Relaxed structures from a DFT study of interstitial H at the prismatic ⟨a⟩ edge dislocation in Ru (P63/mmc)

They can include metastable forms and reference structures, such as a clean host or a free molecule. Learned potentials proposed many of the starting structures, and made any amorphous part.

The defect in the dipole's cell (HRu648), relaxed in PBEsol with the first 422 atoms held:
649
Lattice="36.5623 0 0 1.2785 27.9945 0 0 0 8.4954" pbc="T T T"
Ru 16.396 1.511 0.001
Ru 13.59 1.647 0.001
Ru 35.95 1.571 0.001
Ru 2.203 1.706 0.001
Ru 5.069 1.844 0.001
Ru 10.767 1.772 0.001
Ru 7.897 1.909 0.001
Ru 20.654 3.629 0.001
Ru 17.89 3.741 0.001
Ru 31.65 3.666 0.001
Ru 34.426 3.784 0.001
Ru 0.657 3.914 0.001
Ru 15.121 3.865 0.001
Ru 12.313 3.998 0.001
Ru 3.474 4.056 0.001
Ru 9.509 4.143 0.001
Ru 6.395 4.243 0.001
Ru 22.066 5.915 0.001
Ru 24.777 5.869 0.001
Ru 27.488 5.876 0.001
Ru 30.207 5.932 0.001
Ru 19.352 6 0.001
Ru 32.933 6.026 0.001
Ru 16.627 6.112 0.001
Ru 35.669 6.143 0.001
Ru 13.882 6.231 0.001
Ru 1.887 6.271 0.001
Ru 4.671 6.44 0
Ru 8.126 6.424 0.002
Ru 11.076 6.373 0.001
Ru 23.445 8.224 0.001
Ru 26.122 8.202 0.002
Ru 28.802 8.229 0.001
Ru 20.774 8.295 0.001
Ru 31.477 8.304 0.001
Ru 18.115 8.397 0.001
Ru 34.137 8.417 0.001
Ru 15.479 8.521 0.001
Ru 36.764 8.554 0.001
Ru 2.775 8.739 0.001
Ru 12.884 8.674 0.001
Ru 5.314 8.927 0
Ru 10.343 8.872 0.001
Ru 7.816 8.973 0
Ru 24.787 10.545 0.002
Ru 27.44 10.544 0.001
Ru 22.142 10.601 0.001
Ru 30.089 10.6 0.002
Ru 19.509 10.702 0.001
Ru 32.725 10.705 0.001
Ru 16.89 10.828 0.001
Ru 35.343 10.842 0.001
Ru 1.378 11.002 0.001
Ru 14.286 10.968 0.001
Ru 11.699 11.111 0
Ru 3.963 11.15 0
Ru 9.12 11.232 0
Ru 6.54 11.268 0
Ru 20.863 13.015 0.002
Ru 18.256 13.143 0.001
Ru 33.964 13.14 0.001
Ru 15.657 13.281 0.001
Ru 36.562 13.297 0.001
Ru 2.6 13.446 0.001
Ru 13.059 13.422 0.001
Ru 10.453 13.534 0
Ru 5.211 13.555 0
Ru 7.834 13.588 0
Ru 17.01 15.596 0.001
Ru 1.245 15.732 0.001
Ru 14.404 15.726 0.001
Ru 3.868 15.844 0.001
Ru 11.784 15.834 0.001
Ru 6.508 15.903 0
Ru 9.151 15.898 0
Ru 15.769 18.034 0.001
Ru 2.503 18.141 0.001
Ru 13.133 18.141 0.001
Ru 5.159 18.216 0.001
Ru 7.822 18.243 0
Ru 10.483 18.217 0.001
Ru 14.523 20.439 0.001
Ru 3.776 20.514 0.001
Ru 11.845 20.524 0.001
Ru 6.469 20.566 0.001
Ru 9.158 20.57 0.001
Ru 15.982 22.708 0.001
Ru 2.343 22.786 0.001
Ru 13.249 22.813 0.001
Ru 5.077 22.868 0.001
Ru 7.804 22.904 0.001
Ru 10.526 22.884 0.001
Ru 3.651 25.136 0.001
Ru 14.694 25.067 0.001
Ru 6.417 25.216 0.001
Ru 9.171 25.229 0.001
Ru 11.925 25.176 0.001
Ru 16.175 27.292 0.001
Ru 2.173 27.36 0.001
Ru 13.38 27.418 0.001
Ru 4.981 27.483 0.001
Ru 10.567 27.534 0.001
Ru 7.786 27.562 0.001
Ru 17.763 0.703 2.125
Ru 14.957 0.839 2.125
Ru 34.579 0.771 2.125
Ru 0.827 0.902 2.125
Ru 3.659 1.037 2.125
Ru 12.157 0.965 2.125
Ru 6.496 1.134 2.125
Ru 9.307 1.102 2.125
Ru 19.245 2.928 2.125
Ru 16.472 3.05 2.125
Ru 33.07 2.978 2.125
Ru 35.86 3.106 2.125
Ru 2.108 3.243 2.125
Ru 13.678 3.187 2.125
Ru 10.872 3.315 2.124
Ru 4.968 3.399 2.125
Ru 7.934 3.515 2.124
Ru 23.413 5.112 2.125
Ru 26.134 5.093 2.125
Ru 28.861 5.13 2.125
Ru 20.689 5.183 2.125
Ru 31.595 5.213 2.125
Ru 17.957 5.288 2.125
Ru 34.339 5.323 2.125
Ru 0.541 5.446 2.125
Ru 15.217 5.404 2.125
Ru 12.43 5.527 2.125
Ru 3.346 5.568 2.125
Ru 6.318 5.638 2.125
Ru 9.603 5.611 2.124
Ru 24.779 7.427 2.125
Ru 27.469 7.432 2.125
Ru 22.092 7.472 2.125
Ru 30.161 7.484 2.125
Ru 19.414 7.556 2.125
Ru 32.845 7.577 2.125
Ru 16.748 7.666 2.125
Ru 35.508 7.695 2.125
Ru 1.57 7.84 2.125
Ru 14.112 7.795 2.125
Ru 4.108 8.04 2.125
Ru 6.596 8.019 2.122
Ru 11.534 7.96 2.124
Ru 9.025 8.075 2.125
Ru 23.453 9.779 2.125
Ru 26.115 9.755 2.125
Ru 28.778 9.782 2.125
Ru 20.803 9.855 2.125
Ru 31.433 9.858 2.125
Ru 18.169 9.961 2.125
Ru 34.069 9.974 2.125
Ru 15.552 10.085 2.125
Ru 36.681 10.11 2.125
Ru 12.957 10.219 2.124
Ru 2.706 10.267 2.124
Ru 5.28 10.43 2.124
Ru 10.38 10.374 2.124
Ru 7.823 10.495 2.124
Ru 22.152 12.162 2.125
Ru 19.533 12.269 2.125
Ru 32.691 12.267 2.125
Ru 16.926 12.399 2.125
Ru 35.298 12.409 2.125
Ru 14.328 12.541 2.125
Ru 1.331 12.571 2.125
Ru 3.927 12.704 2.124
Ru 11.735 12.678 2.124
Ru 6.529 12.803 2.124
Ru 9.135 12.777 2.124
Ru 18.28 14.714 2.125
Ru 15.679 14.852 2.125
Ru 36.534 14.86 2.125
Ru 2.579 14.997 2.124
Ru 13.073 14.981 2.124
Ru 5.198 15.096 2.124
Ru 7.83 15.126 2.124
Ru 10.457 15.081 2.124
Ru 17.046 17.167 2.125
Ru 1.212 17.295 2.125
Ru 14.427 17.294 2.125
Ru 3.847 17.399 2.124
Ru 11.796 17.395 2.124
Ru 6.497 17.454 2.124
Ru 9.149 17.451 2.124
Ru 15.822 19.598 2.125
Ru 2.46 19.695 2.125
Ru 13.163 19.7 2.124
Ru 5.136 19.769 2.124
Ru 7.815 19.795 2.124
Ru 10.493 19.772 2.124
Ru 14.585 21.995 2.125
Ru 3.73 22.066 2.125
Ru 6.45 22.121 2.124
Ru 9.16 22.127 2.124
Ru 11.872 22.081 2.124
Ru 2.289 24.333 2.125
Ru 16.049 24.255 2.125
Ru 5.052 24.422 2.124
Ru 10.537 24.442 2.125
Ru 13.284 24.367 2.125
Ru 7.796 24.463 2.124
Ru 17.544 26.485 2.125
Ru 14.748 26.611 2.125
Ru 37.363 26.559 2.125
Ru 3.606 26.682 2.125
Ru 11.949 26.733 2.125
Ru 6.4 26.777 2.125
Ru 9.174 26.795 2.124
Ru 16.396 1.511 4.249
Ru 13.59 1.647 4.249
Ru 35.95 1.571 4.249
Ru 2.203 1.706 4.249
Ru 5.069 1.844 4.248
Ru 10.767 1.772 4.249
Ru 7.897 1.909 4.248
Ru 20.654 3.629 4.249
Ru 17.89 3.741 4.249
Ru 31.65 3.666 4.249
Ru 34.426 3.784 4.249
Ru 0.657 3.914 4.249
Ru 15.121 3.864 4.249
Ru 12.313 3.998 4.249
Ru 3.474 4.056 4.248
Ru 9.509 4.143 4.249
Ru 6.395 4.243 4.249
Ru 22.066 5.915 4.249
Ru 24.777 5.869 4.249
Ru 27.488 5.876 4.249
Ru 30.207 5.932 4.249
Ru 19.352 6 4.249
Ru 32.933 6.026 4.249
Ru 16.627 6.112 4.249
Ru 35.669 6.143 4.249
Ru 13.882 6.231 4.248
Ru 1.887 6.271 4.248
Ru 4.671 6.439 4.248
Ru 8.126 6.424 4.25
Ru 11.076 6.373 4.249
Ru 23.445 8.224 4.249
Ru 26.122 8.202 4.249
Ru 28.802 8.229 4.249
Ru 20.774 8.295 4.249
Ru 31.477 8.304 4.249
Ru 18.115 8.397 4.249
Ru 34.137 8.417 4.249
Ru 15.479 8.521 4.249
Ru 36.764 8.554 4.249
Ru 2.775 8.739 4.248
Ru 12.884 8.674 4.248
Ru 5.314 8.927 4.248
Ru 10.343 8.872 4.249
Ru 7.816 8.973 4.247
Ru 24.787 10.545 4.249
Ru 27.44 10.544 4.249
Ru 22.142 10.601 4.249
Ru 30.089 10.6 4.249
Ru 19.509 10.702 4.249
Ru 32.725 10.705 4.249
Ru 16.89 10.828 4.249
Ru 35.343 10.842 4.249
Ru 1.378 11.002 4.248
Ru 14.286 10.968 4.249
Ru 11.699 11.111 4.248
Ru 3.963 11.15 4.248
Ru 9.12 11.232 4.248
Ru 6.54 11.268 4.248
Ru 20.863 13.015 4.249
Ru 18.256 13.143 4.249
Ru 33.964 13.14 4.249
Ru 15.657 13.281 4.249
Ru 36.562 13.297 4.249
Ru 2.6 13.446 4.248
Ru 13.059 13.422 4.248
Ru 10.453 13.534 4.248
Ru 5.211 13.555 4.248
Ru 7.834 13.588 4.248
Ru 17.01 15.596 4.249
Ru 1.245 15.732 4.248
Ru 14.404 15.726 4.248
Ru 3.868 15.844 4.248
Ru 11.784 15.834 4.248
Ru 6.508 15.903 4.248
Ru 9.151 15.898 4.248
Ru 15.769 18.034 4.249
Ru 2.503 18.141 4.248
Ru 13.133 18.141 4.248
Ru 5.159 18.216 4.248
Ru 7.822 18.243 4.248
Ru 10.483 18.217 4.248
Ru 14.523 20.439 4.248
Ru 3.776 20.514 4.248
Ru 11.845 20.524 4.248
Ru 6.469 20.566 4.248
Ru 9.158 20.57 4.248
Ru 15.982 22.708 4.249
Ru 2.343 22.786 4.249
Ru 13.249 22.813 4.248
Ru 5.077 22.868 4.248
Ru 7.804 22.904 4.248
Ru 10.526 22.884 4.248
Ru 3.651 25.136 4.249
Ru 14.694 25.067 4.249
Ru 6.417 25.216 4.248
Ru 9.171 25.229 4.248
Ru 11.925 25.176 4.248
Ru 16.175 27.292 4.249
Ru 2.173 27.36 4.249
Ru 13.38 27.418 4.249
Ru 4.981 27.483 4.249
Ru 10.567 27.534 4.248
Ru 7.786 27.562 4.248
Ru 17.763 0.703 6.373
Ru 14.957 0.839 6.372
Ru 34.579 0.771 6.373
Ru 0.827 0.902 6.372
Ru 3.659 1.037 6.372
Ru 12.157 0.965 6.373
Ru 6.496 1.134 6.372
Ru 9.307 1.102 6.372
Ru 19.245 2.928 6.373
Ru 16.472 3.05 6.373
Ru 33.07 2.978 6.373
Ru 35.86 3.106 6.372
Ru 2.108 3.243 6.372
Ru 13.678 3.187 6.373
Ru 10.872 3.315 6.372
Ru 4.968 3.399 6.372
Ru 7.934 3.515 6.372
Ru 23.413 5.112 6.373
Ru 26.134 5.093 6.373
Ru 28.861 5.13 6.373
Ru 20.689 5.183 6.373
Ru 31.595 5.213 6.373
Ru 17.957 5.288 6.373
Ru 34.339 5.323 6.372
Ru 0.541 5.446 6.372
Ru 15.217 5.404 6.373
Ru 12.43 5.527 6.373
Ru 3.346 5.568 6.373
Ru 6.318 5.638 6.373
Ru 9.602 5.611 6.372
Ru 24.779 7.427 6.373
Ru 27.469 7.432 6.373
Ru 22.092 7.472 6.373
Ru 30.161 7.484 6.373
Ru 19.414 7.556 6.373
Ru 32.845 7.577 6.372
Ru 16.748 7.666 6.373
Ru 35.508 7.695 6.373
Ru 1.57 7.84 6.373
Ru 14.112 7.795 6.372
Ru 4.108 8.04 6.372
Ru 6.596 8.019 6.37
Ru 11.534 7.96 6.372
Ru 9.025 8.075 6.372
Ru 23.453 9.779 6.373
Ru 26.115 9.755 6.373
Ru 28.778 9.782 6.373
Ru 20.803 9.855 6.373
Ru 31.433 9.858 6.373
Ru 18.169 9.961 6.373
Ru 34.069 9.974 6.373
Ru 15.552 10.085 6.372
Ru 36.681 10.11 6.372
Ru 12.957 10.219 6.372
Ru 2.706 10.267 6.372
Ru 5.28 10.43 6.371
Ru 10.38 10.374 6.372
Ru 7.823 10.495 6.371
Ru 22.152 12.162 6.373
Ru 19.533 12.269 6.373
Ru 32.691 12.267 6.373
Ru 16.926 12.399 6.372
Ru 35.298 12.409 6.372
Ru 14.328 12.541 6.372
Ru 1.331 12.571 6.372
Ru 3.927 12.704 6.372
Ru 11.735 12.678 6.372
Ru 6.529 12.803 6.371
Ru 9.135 12.777 6.371
Ru 18.28 14.714 6.372
Ru 15.679 14.852 6.372
Ru 36.534 14.86 6.372
Ru 2.579 14.997 6.372
Ru 13.073 14.981 6.372
Ru 5.198 15.096 6.371
Ru 7.83 15.126 6.372
Ru 10.457 15.081 6.371
Ru 17.046 17.167 6.372
Ru 1.212 17.295 6.372
Ru 14.427 17.294 6.372
Ru 3.847 17.399 6.372
Ru 11.796 17.395 6.372
Ru 6.497 17.454 6.372
Ru 9.149 17.451 6.372
Ru 15.822 19.598 6.372
Ru 2.46 19.695 6.372
Ru 13.163 19.7 6.372
Ru 5.136 19.769 6.372
Ru 7.815 19.795 6.372
Ru 10.493 19.772 6.372
Ru 14.585 21.995 6.372
Ru 3.73 22.066 6.372
Ru 6.45 22.121 6.372
Ru 9.16 22.127 6.372
Ru 11.872 22.081 6.372
Ru 2.289 24.333 6.372
Ru 16.049 24.255 6.372
Ru 5.052 24.422 6.372
Ru 10.537 24.442 6.372
Ru 13.284 24.367 6.372
Ru 7.796 24.463 6.372
Ru 17.544 26.485 6.372
Ru 14.748 26.611 6.372
Ru 37.363 26.559 6.372
Ru 3.606 26.682 6.372
Ru 11.949 26.733 6.372
Ru 6.4 26.777 6.372
Ru 9.174 26.795 6.372
Ru 24.766 1.197 0
Ru 27.538 1.215 0
Ru 21.99 1.26 0.001
Ru 30.333 1.316 0.001
Ru 19.189 1.386 0.001
Ru 33.14 1.441 0.001
Ru 26.142 3.532 0.001
Ru 23.402 3.552 0.001
Ru 28.886 3.574 0.001
Ru 23.478 12.915 0.002
Ru 26.106 12.87 0.002
Ru 28.739 12.9 0.003
Ru 31.357 13.002 0.002
Ru 24.8 15.218 0.003
Ru 27.408 15.19 0.005
Ru 22.201 15.318 0.002
Ru 30.011 15.294 0.002
Ru 32.606 15.428 0.002
Ru 19.609 15.455 0.001
Ru 35.201 15.591 0.001
Ru 26.115 17.491 0.006
Ru 23.556 17.625 0.002
Ru 28.657 17.568 0.006
Ru 31.233 17.733 0.001
Ru 20.98 17.775 0.001
Ru 18.385 17.91 0.001
Ru 33.819 17.887 0.001
Ru 36.431 18.025 0.001
Ru 22.404 20.044 0.001
Ru 27.336 19.971 0.047
Ru 29.832 19.951 0.006
Ru 19.823 20.201 0
Ru 32.371 20.163 0.003
Ru 17.188 20.328 0.001
Ru 34.995 20.304 0.001
Ru 1.094 20.421 0.001
Ru 27.659 22.332 0.009
Ru 30.628 22.425 0.004
Ru 21.488 22.472 0
Ru 18.711 22.591 0.001
Ru 33.413 22.556 0.002
Ru 36.168 22.677 0.001
Ru 25.995 24.454 0.007
Ru 28.983 24.598 0.001
Ru 23.052 24.687 0
Ru 20.25 24.812 0.001
Ru 31.841 24.759 0
Ru 17.463 24.946 0.001
Ru 34.649 24.896 0.001
Ru 37.434 25.022 0.001
Ru 27.441 26.848 0
Ru 24.634 26.885 0
Ru 21.776 27.032 0.001
Ru 30.283 26.96 0.001
Ru 33.117 27.099 0.001
Ru 18.978 27.159 0.001
Ru 35.926 27.23 0.001
Ru 26.15 0.426 2.124
Ru 23.374 0.456 2.124
Ru 28.957 0.513 2.124
Ru 20.558 0.579 2.124
Ru 31.767 0.64 2.124
Ru 22.016 2.818 2.125
Ru 24.769 2.764 2.125
Ru 27.521 2.779 2.125
Ru 30.287 2.862 2.125
Ru 24.785 12.098 2.126
Ru 27.43 12.094 2.126
Ru 30.069 12.154 2.126
Ru 26.102 14.408 2.127
Ru 28.728 14.442 2.127
Ru 23.482 14.46 2.126
Ru 20.877 14.574 2.126
Ru 31.337 14.552 2.126
Ru 33.937 14.703 2.125
Ru 27.398 16.724 2.13
Ru 24.815 16.763 2.127
Ru 29.975 16.849 2.128
Ru 22.237 16.885 2.126
Ru 19.65 17.027 2.125
Ru 32.561 16.995 2.126
Ru 35.157 17.157 2.125
Ru 26.117 19.014 2.134
Ru 23.592 19.127 2.125
Ru 28.625 19.07 2.13
Ru 21.053 19.323 2.125
Ru 31.164 19.263 2.126
Ru 33.738 19.444 2.125
Ru 18.457 19.473 2.125
Ru 36.364 19.582 2.125
Ru 29.321 21.546 2.127
Ru 22.827 21.62 2.123
Ru 25.765 21.56 2.117
Ru 32.075 21.729 2.124
Ru 20.043 21.765 2.125
Ru 17.305 21.881 2.124
Ru 34.841 21.856 2.125
Ru 1.01 21.972 2.125
Ru 27.558 23.737 2.125
Ru 24.4 23.847 2.121
Ru 30.476 23.946 2.123
Ru 21.618 24.003 2.123
Ru 18.81 24.131 2.124
Ru 33.29 24.089 2.124
Ru 36.08 24.216 2.125
Ru 26.04 26.067 2.123
Ru 28.873 26.147 2.123
Ru 23.167 26.224 2.123
Ru 31.742 26.295 2.124
Ru 20.344 26.35 2.124
Ru 34.556 26.43 2.125
Ru 24.766 1.197 4.248
Ru 27.537 1.215 4.248
Ru 21.99 1.26 4.248
Ru 30.334 1.316 4.248
Ru 19.19 1.386 4.249
Ru 33.14 1.441 4.249
Ru 26.142 3.532 4.249
Ru 23.402 3.552 4.249
Ru 28.886 3.574 4.249
Ru 23.478 12.915 4.25
Ru 26.106 12.87 4.25
Ru 31.357 13.002 4.25
Ru 32.606 15.428 4.25
Ru 19.609 15.455 4.249
Ru 35.201 15.591 4.249
Ru 20.98 17.775 4.25
Ru 18.385 17.91 4.249
Ru 33.819 17.887 4.25
Ru 36.431 18.025 4.249
Ru 29.833 19.949 4.245
Ru 22.405 20.045 4.25
Ru 27.335 19.984 4.241
Ru 19.823 20.201 4.249
Ru 32.37 20.163 4.247
Ru 17.188 20.328 4.249
Ru 34.995 20.303 4.249
Ru 1.094 20.421 4.249
Ru 27.658 22.339 4.24
Ru 24.27 22.367 4.246
Ru 30.631 22.426 4.242
Ru 21.488 22.472 4.246
Ru 18.711 22.591 4.248
Ru 33.413 22.556 4.247
Ru 36.169 22.677 4.248
Ru 25.989 24.454 4.24
Ru 28.989 24.6 4.243
Ru 23.053 24.688 4.246
Ru 20.25 24.812 4.247
Ru 31.839 24.759 4.247
Ru 17.464 24.946 4.248
Ru 34.649 24.896 4.248
Ru 37.433 25.022 4.248
Ru 27.441 26.848 4.246
Ru 24.634 26.885 4.247
Ru 21.776 27.032 4.248
Ru 30.283 26.961 4.248
Ru 33.117 27.099 4.248
Ru 18.979 27.159 4.248
Ru 35.925 27.23 4.248
Ru 28.74 12.9 4.25
Ru 24.8 15.218 4.251
Ru 27.408 15.189 4.251
Ru 22.201 15.318 4.25
Ru 30.011 15.295 4.251
Ru 26.115 17.491 4.252
Ru 23.556 17.624 4.252
Ru 28.657 17.567 4.253
Ru 31.233 17.733 4.252
Ru 24.912 19.899 4.254
Ru 25.662 21.523 6.348
Ru 26.151 0.427 6.372
Ru 23.372 0.459 6.372
Ru 28.959 0.515 6.372
Ru 20.558 0.579 6.372
Ru 31.767 0.64 6.372
Ru 22.015 2.818 6.372
Ru 24.769 2.764 6.372
Ru 27.521 2.779 6.372
Ru 30.288 2.863 6.372
Ru 24.785 12.098 6.374
Ru 27.43 12.094 6.374
Ru 30.069 12.154 6.373
Ru 26.103 14.408 6.375
Ru 28.727 14.441 6.375
Ru 23.482 14.46 6.374
Ru 20.877 14.574 6.373
Ru 31.337 14.553 6.374
Ru 33.936 14.703 6.373
Ru 27.398 16.717 6.376
Ru 24.817 16.766 6.375
Ru 22.238 16.886 6.374
Ru 29.973 16.852 6.376
Ru 19.65 17.028 6.373
Ru 32.561 16.994 6.374
Ru 35.157 17.157 6.373
Ru 26.138 19.007 6.381
Ru 23.601 19.139 6.373
Ru 28.618 19.073 6.377
Ru 21.056 19.325 6.373
Ru 31.158 19.274 6.374
Ru 33.736 19.445 6.373
Ru 18.458 19.473 6.373
Ru 36.363 19.582 6.373
Ru 29.388 21.526 6.365
Ru 22.808 21.629 6.372
Ru 32.088 21.735 6.373
Ru 20.039 21.767 6.372
Ru 17.304 21.882 6.372
Ru 34.844 21.856 6.372
Ru 1.01 21.972 6.372
Ru 27.549 23.788 6.362
Ru 24.399 23.86 6.37
Ru 30.479 23.947 6.372
Ru 21.614 24.005 6.371
Ru 18.809 24.132 6.372
Ru 33.293 24.09 6.372
Ru 36.08 24.216 6.372
Ru 26.037 26.066 6.371
Ru 28.876 26.145 6.371
Ru 23.165 26.227 6.371
Ru 31.743 26.296 6.372
Ru 20.343 26.351 6.372
Ru 34.557 26.431 6.372
H 27.489 21.93 6.557
Ru 24.912 19.902 8.494
Ru 24.276 22.366 8.494
